Relaxed structures from a DFT study of HF adsorbed on hydroxylated α-Al2O3(1-102), with 4.1 terminal OH and 4.1 bridging OH per nm²

They can include metastable forms and reference structures, such as a clean host or a free molecule. Learned potentials proposed many of the starting structures, and made any amorphous part.

A slab (Al60FH21O100), relaxed in r2SCAN+rVV10 with the first 65 atoms held:
182
Lattice="10.7983 0 0 0.6738 11.2722 0 0 0 30" pbc="T T F"
H 9.309 0.597 5
H 5.128 2.852 5.002
H 0.938 5.106 5
H 7.551 7.364 5.001
H 3.372 9.616 5.002
O 9.184 0.006 5.743
O 5 2.26 5.744
O 0.815 4.515 5.743
O 7.428 6.771 5.744
O 3.245 9.024 5.744
H 6.199 1.309 6.363
H 2.016 3.564 6.362
H 8.631 5.818 6.363
H 4.444 8.073 6.362
H 11.059 10.328 6.363
O 6.59 0.655 7.027
O 2.405 2.909 7.026
O 9.019 5.164 7.027
O 4.834 7.418 7.027
O 0.65 9.673 7.026
O 1.938 0.255 7.116
O 8.552 2.51 7.116
O 4.368 4.764 7.116
O 10.981 7.018 7.116
O 6.796 9.273 7.116
Al 8.48 0.653 7.254
Al 4.296 2.907 7.255
Al 10.91 5.162 7.255
Al 6.725 7.416 7.255
Al 2.541 9.671 7.255
Al 1.013 1.689 7.575
Al 7.627 3.944 7.575
Al 3.443 6.198 7.575
Al 10.056 8.452 7.575
Al 5.872 10.707 7.576
O 10.252 0.896 8.113
O 4.387 1.123 8.067
O 6.068 3.151 8.114
O 0.202 3.378 8.067
O 1.883 5.405 8.114
O 6.816 5.633 8.067
O 8.497 7.659 8.114
O 2.631 7.887 8.067
O 4.312 9.914 8.114
O 9.245 10.141 8.067
Al 2.867 0.288 8.807
Al 9.481 2.543 8.807
Al 5.297 4.797 8.807
Al 1.112 7.052 8.807
Al 7.726 9.306 8.807
Al 6.195 1.466 8.877
Al 2.01 3.721 8.877
Al 8.624 5.976 8.878
Al 4.439 8.23 8.877
Al 11.053 10.484 8.877
O 7.992 1.322 9.22
O 1.819 1.793 9.235
O 3.807 3.576 9.22
O 8.433 4.047 9.235
O 10.421 5.831 9.22
O 4.249 6.301 9.235
O 6.236 8.085 9.22
O 10.862 8.556 9.235
O 2.051 10.34 9.22
O 6.678 10.811 9.236
O 10.094 2.154 10.537
O 5.914 4.409 10.538
O 1.726 6.664 10.534
O 8.335 8.915 10.54
O 4.159 11.172 10.537
O 5.494 1.72 10.558
O 1.308 3.975 10.555
O 7.92 6.23 10.562
O 3.738 8.487 10.556
O 10.348 10.74 10.557
Al 8.584 0.922 10.902
Al 1.105 2.057 10.929
Al 4.407 3.176 10.899
Al 7.722 4.312 10.929
Al 11.016 5.432 10.899
Al 3.536 6.571 10.928
Al 6.836 7.696 10.906
Al 10.14 8.826 10.93
Al 2.647 9.945 10.901
Al 5.97 11.076 10.934
O 7.099 0.091 11.637
O 1.231 0.348 11.608
O 2.916 2.348 11.629
O 7.843 2.603 11.612
O 9.525 4.604 11.635
O 3.663 4.857 11.608
O 5.343 6.859 11.627
O 10.272 7.11 11.61
O 1.155 9.114 11.625
O 6.093 9.367 11.622
Al 3.049 0.635 12.309
Al 6.353 1.765 12.348
Al 9.651 2.886 12.31
Al 2.175 4.021 12.331
Al 5.468 5.147 12.304
Al 8.779 6.285 12.338
Al 1.281 7.407 12.3
Al 4.601 8.538 12.339
Al 7.893 9.659 12.348
Al 11.211 10.789 12.339
O 4.856 0.536 12.713
O 9.449 0.975 12.684
O 0.663 2.797 12.7
O 5.269 3.23 12.682
O 7.276 5.056 12.716
O 1.086 5.48 12.67
O 3.089 7.304 12.696
O 7.693 7.736 12.698
O 9.704 9.558 12.705
O 3.508 9.993 12.68
O 2.322 0.908 13.996
O 6.956 1.38 14.024
O 8.937 3.162 14.001
O 2.768 3.636 14.018
O 4.762 5.414 14
O 9.39 5.88 14.025
O 0.563 7.664 13.994
O 5.192 8.138 14.019
O 1.004 10.395 14.016
O 7.212 9.911 14.061
Al 0.414 5.729 14.343
Al 8.742 1.212 14.369
Al 1.275 2.403 14.429
Al 4.565 3.478 14.358
Al 7.87 4.63 14.43
Al 3.709 6.91 14.416
Al 7.004 8.039 14.392
Al 10.293 9.179 14.442
Al 2.792 10.263 14.351
Al 5.497 0.127 14.46
O 4.688 1.809 15.125
O 0.508 4.055 15.119
O 2.926 8.568 15.102
O 9.551 10.815 15.135
O 10.559 1.578 15.169
O 6.369 3.831 15.177
O 2.194 6.079 15.156
O 7.131 6.323 15.187
O 8.802 8.288 15.181
O 4.603 10.595 15.168
Al 1.376 7.776 15.64
Al 3.137 1.009 15.653
Al 9.746 3.253 15.656
Al 5.55 5.518 15.662
Al 8.953 6.521 15.828
Al 4.647 8.82 15.944
Al 8.048 10.041 15.923
Al 6.46 2.043 15.998
Al 2.286 4.291 15.971
Al 11.308 11.064 15.991
O 6.36 0.215 16.136
O 2.206 2.441 16.118
O 8.829 4.7 16.126
O 4.618 6.95 16.119
O 11.252 9.197 16.119
O 8.36 2.045 16.215
O 4.168 4.299 16.213
O 10.806 6.537 16.198
O 6.515 8.806 16.196
O 2.401 11.067 16.204
H 0.407 5.869 16.849
H 8.795 1.385 16.87
H 4.566 3.643 16.875
H 6.695 8.201 16.926
H 2.783 10.414 16.872
O 9.936 0.452 17.501
O 5.761 2.721 17.502
O 1.57 4.939 17.485
O 3.975 9.434 17.486
F 8.621 9.634 17.543
O 8.468 7.16 17.584
H 8.678 8.15 17.701
H 10.176 11.053 18.037
H 5.623 2.123 18.237
H 1.43 4.32 18.203
H 3.8 8.813 18.194
H 8.747 6.657 18.354

A slab (Al60FH21O100), relaxed in r2SCAN+rVV10 with the first 65 atoms held:
182
Lattice="10.7983 0 0 0.6738 11.2722 0 0 0 30" pbc="T T F"
H 9.309 0.597 5
H 5.128 2.852 5.002
H 0.938 5.106 5
H 7.551 7.364 5.001
H 3.372 9.616 5.002
O 9.184 0.006 5.743
O 5 2.26 5.744
O 0.815 4.515 5.743
O 7.428 6.771 5.744
O 3.245 9.024 5.744
H 6.199 1.309 6.363
H 2.016 3.564 6.362
H 8.631 5.818 6.363
H 4.444 8.073 6.362
H 11.059 10.328 6.363
O 6.59 0.655 7.027
O 2.405 2.909 7.026
O 9.019 5.164 7.027
O 4.834 7.418 7.027
O 0.65 9.673 7.026
O 1.938 0.255 7.116
O 8.552 2.51 7.116
O 4.368 4.764 7.116
O 10.981 7.018 7.116
O 6.796 9.273 7.116
Al 8.48 0.653 7.254
Al 4.296 2.907 7.255
Al 10.91 5.162 7.255
Al 6.725 7.416 7.255
Al 2.541 9.671 7.255
Al 1.013 1.689 7.575
Al 7.627 3.944 7.575
Al 3.443 6.198 7.575
Al 10.056 8.452 7.575
Al 5.872 10.707 7.576
O 10.252 0.896 8.113
O 4.387 1.123 8.067
O 6.068 3.151 8.114
O 0.202 3.378 8.067
O 1.883 5.405 8.114
O 6.816 5.633 8.067
O 8.497 7.659 8.114
O 2.631 7.887 8.067
O 4.312 9.914 8.114
O 9.245 10.141 8.067
Al 2.867 0.288 8.807
Al 9.481 2.543 8.807
Al 5.297 4.797 8.807
Al 1.112 7.052 8.807
Al 7.726 9.306 8.807
Al 6.195 1.466 8.877
Al 2.01 3.721 8.877
Al 8.624 5.976 8.878
Al 4.439 8.23 8.877
Al 11.053 10.484 8.877
O 7.992 1.322 9.22
O 1.819 1.793 9.235
O 3.807 3.576 9.22
O 8.433 4.047 9.235
O 10.421 5.831 9.22
O 4.249 6.301 9.235
O 6.236 8.085 9.22
O 10.862 8.556 9.235
O 2.051 10.34 9.22
O 6.678 10.811 9.236
O 10.098 2.155 10.537
O 5.91 4.407 10.538
O 1.728 6.663 10.537
O 8.339 8.919 10.536
O 4.152 11.172 10.54
O 5.491 1.721 10.558
O 1.309 3.975 10.558
O 7.92 6.23 10.557
O 3.737 8.485 10.559
O 10.352 10.741 10.556
Al 8.588 0.925 10.901
Al 1.11 2.058 10.933
Al 4.401 3.176 10.901
Al 7.719 4.311 10.93
Al 11.018 5.433 10.9
Al 3.536 6.568 10.93
Al 6.829 7.687 10.9
Al 10.149 8.826 10.928
Al 2.652 9.949 10.905
Al 5.957 11.079 10.93
O 7.096 0.097 11.632
O 1.235 0.35 11.621
O 2.914 2.346 11.636
O 7.846 2.601 11.611
O 9.527 4.603 11.629
O 3.66 4.856 11.612
O 5.34 6.856 11.632
O 10.275 7.112 11.608
O 1.158 9.114 11.628
O 6.087 9.366 11.61
Al 3.034 0.64 12.342
Al 6.355 1.769 12.342
Al 9.66 2.891 12.308
Al 2.167 4.024 12.342
Al 5.466 5.142 12.31
Al 8.784 6.281 12.333
Al 1.285 7.402 12.305
Al 4.595 8.538 12.343
Al 7.895 9.656 12.304
Al 11.218 10.788 12.342
O 4.848 0.543 12.709
O 9.451 0.974 12.679
O 0.668 2.791 12.709
O 5.267 3.227 12.685
O 7.274 5.049 12.704
O 1.08 5.485 12.679
O 3.09 7.307 12.709
O 7.694 7.736 12.676
O 9.705 9.56 12.699
O 3.509 9.993 12.691
O 6.953 1.388 14.03
O 8.937 3.161 13.999
O 2.767 3.638 14.02
O 4.749 5.405 14.008
O 9.377 5.889 14.016
O 0.571 7.668 13.998
O 5.195 8.129 14.023
O 7.176 9.919 13.993
O 1.013 10.394 14.023
O 2.353 0.898 14.054
Al 5.423 0.136 14.439
Al 8.756 1.234 14.353
Al 1.304 2.383 14.448
Al 4.551 3.47 14.356
Al 7.894 4.663 14.431
Al 0.373 5.742 14.353
Al 3.698 6.91 14.436
Al 6.998 7.99 14.353
Al 10.322 9.167 14.423
Al 2.825 10.28 14.388
O 4.697 1.811 15.143
O 0.496 4.066 15.116
O 7.123 6.309 15.12
O 9.543 10.82 15.111
O 10.549 1.574 15.17
O 6.371 3.833 15.19
O 2.182 6.084 15.173
O 8.804 8.334 15.16
O 2.936 8.567 15.16
O 4.61 10.552 15.172
Al 7.99 10.02 15.644
Al 9.75 3.263 15.656
Al 5.568 5.518 15.652
Al 1.368 7.773 15.662
Al 3.166 1.018 15.875
Al 6.482 2.025 15.915
Al 2.24 4.308 15.976
Al 8.895 6.553 15.978
Al 4.724 8.794 15.951
Al 11.287 11.061 15.969
O 6.386 0.172 16.108
O 2.173 2.475 16.122
O 8.82 4.696 16.12
O 4.639 6.942 16.125
O 11.232 9.201 16.121
O 8.348 2.047 16.209
O 4.152 4.31 16.223
O 10.778 6.554 16.209
O 6.611 8.793 16.196
O 2.363 11.049 16.216
H 8.733 1.39 16.877
H 4.46 3.663 16.886
H 0.372 5.9 16.875
H 6.999 8.142 16.864
H 2.653 10.4 16.892
O 9.914 0.428 17.487
F 5.829 2.484 17.473
O 1.562 4.964 17.498
O 8.189 7.199 17.49
O 4.151 9.428 17.549
O 3.837 0.704 17.61
H 4.71 1.121 17.756
H 4.562 10.981 17.766
H 1.415 4.359 18.226
H 8.085 6.616 18.241
H 10.443 11.107 18.223
H 4.11 8.812 18.282

A slab (Al60FH21O100), relaxed in r2SCAN+rVV10 with the first 65 atoms held:
182
Lattice="10.7983 0 0 0.6738 11.2722 0 0 0 30" pbc="T T F"
H 9.309 0.597 5
H 5.128 2.852 5.002
H 0.938 5.106 5
H 7.551 7.364 5.001
H 3.372 9.616 5.002
O 9.184 0.006 5.743
O 5 2.26 5.744
O 0.815 4.515 5.743
O 7.428 6.771 5.744
O 3.245 9.024 5.744
H 6.199 1.309 6.363
H 2.016 3.564 6.362
H 8.631 5.818 6.363
H 4.444 8.073 6.362
H 11.059 10.328 6.363
O 6.59 0.655 7.027
O 2.405 2.909 7.026
O 9.019 5.164 7.027
O 4.834 7.418 7.027
O 0.65 9.673 7.026
O 1.938 0.255 7.116
O 8.552 2.51 7.116
O 4.368 4.764 7.116
O 10.981 7.018 7.116
O 6.796 9.273 7.116
Al 8.48 0.653 7.254
Al 4.296 2.907 7.255
Al 10.91 5.162 7.255
Al 6.725 7.416 7.255
Al 2.541 9.671 7.255
Al 1.013 1.689 7.575
Al 7.627 3.944 7.575
Al 3.443 6.198 7.575
Al 10.056 8.452 7.575
Al 5.872 10.707 7.576
O 10.252 0.896 8.113
O 4.387 1.123 8.067
O 6.068 3.151 8.114
O 0.202 3.378 8.067
O 1.883 5.405 8.114
O 6.816 5.633 8.067
O 8.497 7.659 8.114
O 2.631 7.887 8.067
O 4.312 9.914 8.114
O 9.245 10.141 8.067
Al 2.867 0.288 8.807
Al 9.481 2.543 8.807
Al 5.297 4.797 8.807
Al 1.112 7.052 8.807
Al 7.726 9.306 8.807
Al 6.195 1.466 8.877
Al 2.01 3.721 8.877
Al 8.624 5.976 8.878
Al 4.439 8.23 8.877
Al 11.053 10.484 8.877
O 7.992 1.322 9.22
O 1.819 1.793 9.235
O 3.807 3.576 9.22
O 8.433 4.047 9.235
O 10.421 5.831 9.22
O 4.249 6.301 9.235
O 6.236 8.085 9.22
O 10.862 8.556 9.235
O 2.051 10.34 9.22
O 6.678 10.811 9.236
O 10.091 2.152 10.54
O 5.915 4.409 10.537
O 1.725 6.663 10.537
O 8.343 8.918 10.538
O 4.155 11.173 10.534
O 5.494 1.724 10.556
O 1.305 3.977 10.557
O 7.923 6.229 10.559
O 3.737 8.484 10.555
O 10.349 10.739 10.561
Al 8.591 0.933 10.906
Al 1.097 2.063 10.93
Al 4.403 3.181 10.901
Al 7.725 4.313 10.934
Al 11.014 5.431 10.902
Al 3.534 6.565 10.929
Al 6.836 7.686 10.899
Al 10.151 8.821 10.929
Al 2.646 9.941 10.899
Al 5.964 11.08 10.928
O 7.098 0.096 11.628
O 1.229 0.347 11.61
O 2.91 2.35 11.625
O 7.848 2.604 11.622
O 9.528 4.6 11.636
O 3.66 4.857 11.608
O 5.345 6.857 11.629
O 10.272 7.112 11.612
O 1.155 9.113 11.634
O 6.092 9.366 11.608
Al 3.036 0.643 12.3
Al 6.356 1.774 12.339
Al 9.648 2.896 12.348
Al 2.168 4.026 12.339
Al 5.479 5.144 12.309
Al 8.782 6.274 12.348
Al 1.282 7.395 12.31
Al 4.604 8.53 12.331
Al 7.898 9.656 12.304
Al 11.208 10.794 12.338
O 4.845 0.541 12.696
O 9.448 0.973 12.698
O 0.661 2.795 12.705
O 5.263 3.23 12.679
O 7.285 5.045 12.713
O 1.08 5.484 12.684
O 3.092 7.306 12.7
O 7.698 7.739 12.682
O 9.705 9.565 12.715
O 3.515 9.989 12.67
O 2.318 0.901 13.993
O 6.947 1.375 14.019
O 2.76 3.632 14.016
O 4.751 5.418 13.995
O 9.385 5.889 14.024
O 0.567 7.671 14.001
O 5.197 8.145 14.018
O 7.191 9.923 14
O 1.021 10.389 14.025
O 8.967 3.148 14.061
Al 2.843 10.238 14.343
Al 5.464 0.146 14.416
Al 8.759 1.276 14.392
Al 1.25 2.416 14.442
Al 4.548 3.5 14.351
Al 0.372 5.721 14.369
Al 3.704 6.912 14.429
Al 6.993 7.987 14.358
Al 10.299 9.139 14.43
Al 7.926 4.636 14.46
O 4.681 1.804 15.102
O 0.508 4.052 15.135
O 7.117 6.317 15.125
O 2.937 8.564 15.118
O 10.557 1.525 15.181
O 6.358 3.832 15.168
O 2.19 6.087 15.168
O 8.798 8.34 15.176
O 4.623 10.588 15.156
O 9.56 10.832 15.187
Al 3.131 1.013 15.64
Al 5.566 5.518 15.653
Al 1.377 7.762 15.656
Al 7.979 10.027 15.662
Al 11.382 11.03 15.827
Al 6.402 2.057 15.944
Al 9.803 3.278 15.923
Al 2.264 4.301 15.991
Al 8.89 6.553 15.998
Al 4.715 8.8 15.97
O 6.373 0.187 16.119
O 2.208 2.434 16.119
O 8.789 4.724 16.135
O 4.636 6.95 16.117
O 11.259 9.209 16.126
O 8.27 2.043 16.196
O 4.156 4.304 16.204
O 10.789 6.554 16.215
O 6.597 8.808 16.213
O 2.437 11.046 16.197
H 2.836 10.377 16.848
H 8.448 1.437 16.926
H 4.537 3.651 16.871
H 0.427 5.894 16.869
H 6.995 8.152 16.875
O 5.729 2.67 17.485
F 10.376 2.872 17.543
O 1.566 4.962 17.5
O 8.19 7.231 17.501
O 3.999 9.447 17.484
O 10.226 0.396 17.584
H 10.437 1.386 17.7
H 1.132 4.292 18.037
H 5.554 2.049 18.193
H 8.052 6.633 18.237
H 3.857 8.828 18.202
H 11.185 11.164 18.351

A slab (Al60FH21O100), relaxed in r2SCAN+rVV10 with the first 65 atoms held:
182
Lattice="10.7983 0 0 0.6738 11.2722 0 0 0 30" pbc="T T F"
H 9.309 0.597 5
H 5.128 2.852 5.002
H 0.938 5.106 5
H 7.551 7.364 5.001
H 3.372 9.616 5.002
O 9.184 0.006 5.743
O 5 2.26 5.744
O 0.815 4.515 5.743
O 7.428 6.771 5.744
O 3.245 9.024 5.744
H 6.199 1.309 6.363
H 2.016 3.564 6.362
H 8.631 5.818 6.363
H 4.444 8.073 6.362
H 11.059 10.328 6.363
O 6.59 0.655 7.027
O 2.405 2.909 7.026
O 9.019 5.164 7.027
O 4.834 7.418 7.027
O 0.65 9.673 7.026
O 1.938 0.255 7.116
O 8.552 2.51 7.116
O 4.368 4.764 7.116
O 10.981 7.018 7.116
O 6.796 9.273 7.116
Al 8.48 0.653 7.254
Al 4.296 2.907 7.255
Al 10.91 5.162 7.255
Al 6.725 7.416 7.255
Al 2.541 9.671 7.255
Al 1.013 1.689 7.575
Al 7.627 3.944 7.575
Al 3.443 6.198 7.575
Al 10.056 8.452 7.575
Al 5.872 10.707 7.576
O 10.252 0.896 8.113
O 4.387 1.123 8.067
O 6.068 3.151 8.114
O 0.202 3.378 8.067
O 1.883 5.405 8.114
O 6.816 5.633 8.067
O 8.497 7.659 8.114
O 2.631 7.887 8.067
O 4.312 9.914 8.114
O 9.245 10.141 8.067
Al 2.867 0.288 8.807
Al 9.481 2.543 8.807
Al 5.297 4.797 8.807
Al 1.112 7.052 8.807
Al 7.726 9.306 8.807
Al 6.195 1.466 8.877
Al 2.01 3.721 8.877
Al 8.624 5.976 8.878
Al 4.439 8.23 8.877
Al 11.053 10.484 8.877
O 7.992 1.322 9.22
O 1.819 1.793 9.235
O 3.807 3.576 9.22
O 8.433 4.047 9.235
O 10.421 5.831 9.22
O 4.249 6.301 9.235
O 6.236 8.085 9.22
O 10.862 8.556 9.235
O 2.051 10.34 9.22
O 6.678 10.811 9.236
O 10.095 2.155 10.534
O 5.906 4.407 10.54
O 1.73 6.664 10.537
O 8.339 8.918 10.537
O 4.158 11.172 10.538
O 5.491 1.721 10.561
O 1.309 3.978 10.556
O 7.919 6.231 10.557
O 3.739 8.483 10.558
O 10.351 10.738 10.555
Al 8.586 0.923 10.899
Al 1.106 2.062 10.928
Al 4.406 3.187 10.906
Al 7.71 4.317 10.93
Al 11.016 5.436 10.901
Al 3.541 6.567 10.934
Al 6.829 7.686 10.902
Al 10.148 8.82 10.929
Al 2.651 9.94 10.899
Al 5.966 11.075 10.929
O 7.095 0.095 11.635
O 1.234 0.348 11.608
O 2.913 2.35 11.627
O 7.843 2.601 11.61
O 9.524 4.605 11.625
O 3.664 4.859 11.622
O 5.343 6.854 11.637
O 10.274 7.111 11.608
O 1.161 9.111 11.629
O 6.087 9.366 11.612
Al 3.039 0.639 12.304
Al 6.349 1.776 12.338
Al 9.65 2.898 12.3
Al 2.172 4.029 12.339
Al 5.464 5.15 12.348
Al 8.781 6.28 12.339
Al 1.294 7.399 12.309
Al 4.598 8.529 12.349
Al 7.896 9.649 12.31
Al 11.218 10.784 12.332
O 4.846 0.548 12.715
O 9.455 0.971 12.67
O 0.66 2.795 12.696
O 5.263 3.227 12.698
O 7.275 5.05 12.705
O 1.078 5.485 12.68
O 3.1 7.299 12.713
O 7.693 7.738 12.684
O 9.706 9.561 12.7
O 3.513 9.993 12.682
O 2.333 0.905 14
O 6.961 1.372 14.025
O 8.932 3.156 13.993
O 2.763 3.629 14.019
O 9.373 5.886 14.016
O 0.567 7.672 13.995
O 5.2 8.143 14.024
O 7.181 9.925 14.001
O 1.013 10.399 14.018
O 4.783 5.402 14.061
Al 8.783 1.221 14.343
Al 5.441 0.121 14.43
Al 1.28 2.401 14.416
Al 4.574 3.531 14.392
Al 7.864 4.67 14.442
Al 0.363 5.755 14.351
Al 6.986 7.976 14.369
Al 10.317 9.166 14.429
Al 2.809 10.241 14.358
Al 3.742 6.891 14.46
O 0.496 4.059 15.102
O 7.122 6.306 15.135
O 2.933 8.572 15.125
O 9.55 10.818 15.119
O 10.563 1.57 15.156
O 4.702 1.814 15.187
O 6.372 3.779 15.181
O 2.173 6.086 15.168
O 8.803 8.341 15.169
O 4.613 10.594 15.176
Al 9.745 3.267 15.64
Al 3.121 1.01 15.662
Al 1.381 7.772 15.653
Al 7.991 10.016 15.656
Al 6.523 2.012 15.827
Al 2.217 4.311 15.944
Al 5.619 5.532 15.923
Al 8.878 6.555 15.991
Al 4.705 8.807 15.998
Al 11.329 11.055 15.97
O 6.4 0.192 16.126
O 2.188 2.442 16.119
O 8.822 4.688 16.119
O 4.604 6.978 16.136
O 11.249 9.205 16.118
O 8.376 2.029 16.197
O 4.085 4.298 16.196
O 10.77 6.558 16.204
O 6.605 8.808 16.215
O 2.413 11.063 16.213
H 8.775 1.36 16.849
H 4.264 3.692 16.926
H 0.353 5.905 16.872
H 7.041 8.148 16.87
H 2.811 10.407 16.876
O 9.939 0.431 17.484
O 1.545 4.925 17.486
F 6.191 5.125 17.544
O 8.179 7.215 17.501
O 4.006 9.485 17.501
O 6.038 2.65 17.583
H 6.25 3.639 17.7
H 7.743 6.545 18.036
H 1.37 4.305 18.194
H 3.868 8.888 18.237
H 10.472 11.084 18.202
H 6.319 2.144 18.351

A slab (Al60H20O100), relaxed in r2SCAN+rVV10 with the first 65 atoms held:
180
Lattice="10.7983 0 0 0.6738 11.2722 0 0 0 30" pbc="T T F"
H 9.309 0.597 5
H 5.128 2.852 5.002
H 0.938 5.106 5
H 7.551 7.364 5.001
H 3.372 9.616 5.002
O 9.184 0.006 5.743
O 5 2.26 5.744
O 0.815 4.515 5.743
O 7.428 6.771 5.744
O 3.245 9.024 5.744
H 6.199 1.309 6.363
H 2.016 3.564 6.362
H 8.631 5.818 6.363
H 4.444 8.073 6.362
H 11.059 10.328 6.363
O 6.59 0.655 7.027
O 2.405 2.909 7.026
O 9.019 5.164 7.027
O 4.834 7.418 7.027
O 0.65 9.673 7.026
O 1.938 0.255 7.116
O 8.552 2.51 7.116
O 4.368 4.764 7.116
O 10.981 7.018 7.116
O 6.796 9.273 7.116
Al 8.48 0.653 7.254
Al 4.296 2.907 7.255
Al 10.91 5.162 7.255
Al 6.725 7.416 7.255
Al 2.541 9.671 7.255
Al 1.013 1.689 7.575
Al 7.627 3.944 7.575
Al 3.443 6.198 7.575
Al 10.056 8.452 7.575
Al 5.872 10.707 7.576
O 10.252 0.896 8.113
O 4.387 1.123 8.067
O 6.068 3.151 8.114
O 0.202 3.378 8.067
O 1.883 5.405 8.114
O 6.816 5.633 8.067
O 8.497 7.659 8.114
O 2.631 7.887 8.067
O 4.312 9.914 8.114
O 9.245 10.141 8.067
Al 2.867 0.288 8.807
Al 9.481 2.543 8.807
Al 5.297 4.797 8.807
Al 1.112 7.052 8.807
Al 7.726 9.306 8.807
Al 6.195 1.466 8.877
Al 2.01 3.721 8.877
Al 8.624 5.976 8.878
Al 4.439 8.23 8.877
Al 11.053 10.484 8.877
O 7.992 1.322 9.22
O 1.819 1.793 9.235
O 3.807 3.576 9.22
O 8.433 4.047 9.235
O 10.421 5.831 9.22
O 4.249 6.301 9.235
O 6.236 8.085 9.22
O 10.862 8.556 9.235
O 2.051 10.34 9.22
O 6.678 10.811 9.236
O 10.1 2.157 10.532
O 5.911 4.405 10.54
O 1.728 6.665 10.536
O 8.338 8.917 10.538
O 4.154 11.17 10.538
O 5.491 1.721 10.559
O 1.307 3.979 10.557
O 7.917 6.229 10.56
O 3.738 8.484 10.561
O 10.353 10.737 10.555
Al 8.596 0.922 10.896
Al 1.11 2.055 10.931
Al 4.397 3.178 10.901
Al 7.719 4.313 10.93
Al 11.017 5.44 10.9
Al 3.537 6.568 10.932
Al 6.824 7.688 10.903
Al 10.148 8.829 10.929
Al 2.657 9.95 10.906
Al 5.954 11.071 10.927
O 7.099 0.094 11.627
O 1.236 0.347 11.612
O 2.914 2.346 11.631
O 7.851 2.602 11.606
O 9.524 4.609 11.629
O 3.661 4.854 11.615
O 5.34 6.85 11.633
O 10.272 7.117 11.608
O 1.161 9.115 11.631
O 6.085 9.363 11.611
Al 3.028 0.639 12.347
Al 6.357 1.764 12.319
Al 9.663 2.9 12.302
Al 2.155 4.027 12.333
Al 5.467 5.14 12.314
Al 8.781 6.288 12.334
Al 1.286 7.406 12.309
Al 4.589 8.537 12.35
Al 7.894 9.654 12.308
Al 11.233 10.78 12.346
O 4.851 0.538 12.707
O 9.472 0.974 12.663
O 0.666 2.79 12.704
O 5.274 3.225 12.69
O 7.272 5.046 12.718
O 1.073 5.492 12.676
O 3.091 7.301 12.708
O 7.69 7.738 12.684
O 9.704 9.565 12.705
O 3.514 9.996 12.702
O 2.359 0.899 14.041
O 7.011 1.39 13.982
O 8.941 3.164 14.003
O 2.75 3.645 14.002
O 4.754 5.385 14.027
O 9.37 5.898 14.018
O 0.565 7.675 14.001
O 5.193 8.113 14.018
O 7.16 9.922 13.997
O 1.017 10.405 14.037
Al 8.82 1.218 14.33
Al 4.51 3.473 14.341
Al 5.351 0.085 14.433
Al 1.324 2.364 14.443
Al 7.91 4.68 14.443
Al 0.366 5.758 14.352
Al 3.702 6.924 14.443
Al 6.981 7.989 14.365
Al 10.322 9.178 14.434
Al 2.842 10.32 14.425
O 4.733 1.828 15.104
O 0.485 4.082 15.105
O 7.115 6.303 15.138
O 2.933 8.57 15.147
O 9.542 10.824 15.115
O 10.538 1.577 15.178
O 2.177 6.092 15.168
O 8.789 8.344 15.168
O 4.603 10.546 15.222
O 6.383 3.813 15.264
Al 7.983 10.03 15.644
Al 6.537 1.975 15.66
Al 9.755 3.271 15.66
Al 5.559 5.511 15.673
Al 1.374 7.786 15.665
Al 2.2 4.327 15.966
Al 8.895 6.568 15.997
Al 4.684 8.798 16.029
Al 11.312 11.057 16.004
O 6.387 0.206 16.08
Al 3.211 1.067 16.071
O 2.148 2.503 16.1
O 8.827 4.705 16.129
O 4.632 6.932 16.134
O 11.228 9.206 16.128
O 8.311 2.068 16.235
O 4.12 4.29 16.231
O 10.775 6.569 16.212
O 6.591 8.813 16.219
O 2.38 11.067 16.262
H 8.696 1.387 16.882
H 4.263 3.602 16.903
H 0.366 5.915 16.881
H 6.983 8.171 16.888
H 2.732 10.421 16.939
O 9.873 0.443 17.483
O 1.543 4.978 17.498
O 8.186 7.211 17.502
O 3.978 1.22 17.633
O 4.003 9.381 17.562
H 4.466 0.459 17.954
H 1.424 4.373 18.231
H 8.138 6.67 18.29
H 3.891 8.766 18.286
H 10.48 11.181 18.273
